Relaxed structures: GaS on Bi2Te2S

In the stack, the two sheets are strained by up to about 3% to share a cell.

The stack (Bi6Ga8S11Te6), relaxed in r2SCAN+rVV10:
31
Lattice="7.2493 0 0 -3.6247 6.2781 0 0 0 29.1574" pbc="T T F"
Te 0 0.004 6.965
Te 3.625 2.097 6.963
Te 0 4.189 6.965
Bi 2.416 0.003 8.767
Bi -1.209 2.096 8.766
Bi 2.417 4.19 8.766
S 1.2 2.095 10.525
S -2.413 4.197 10.522
S 1.213 6.275 10.522
Bi -0.001 0.005 12.279
Bi 3.625 2.097 12.279
Bi 0.001 4.187 12.279
Te 2.423 0.019 14.076
Te 6.03 2.095 14.088
Te 2.421 4.175 14.083
S 0.32 2.263 17.587
S 3.933 2.261 17.576
S -1.505 5.388 17.607
S 2.121 5.412 17.594
Ga 0.308 0.169 18.644
Ga 3.932 0.171 18.643
Ga -1.503 3.294 18.643
Ga 2.125 3.306 18.639
Ga 0.309 0.166 21.08
Ga 3.933 0.166 21.079
Ga -1.502 3.299 21.079
Ga 2.123 3.304 21.078
S 0.313 2.261 22.134
S 3.934 2.26 22.134
S -1.502 5.397 22.13
S 2.122 5.4 22.132
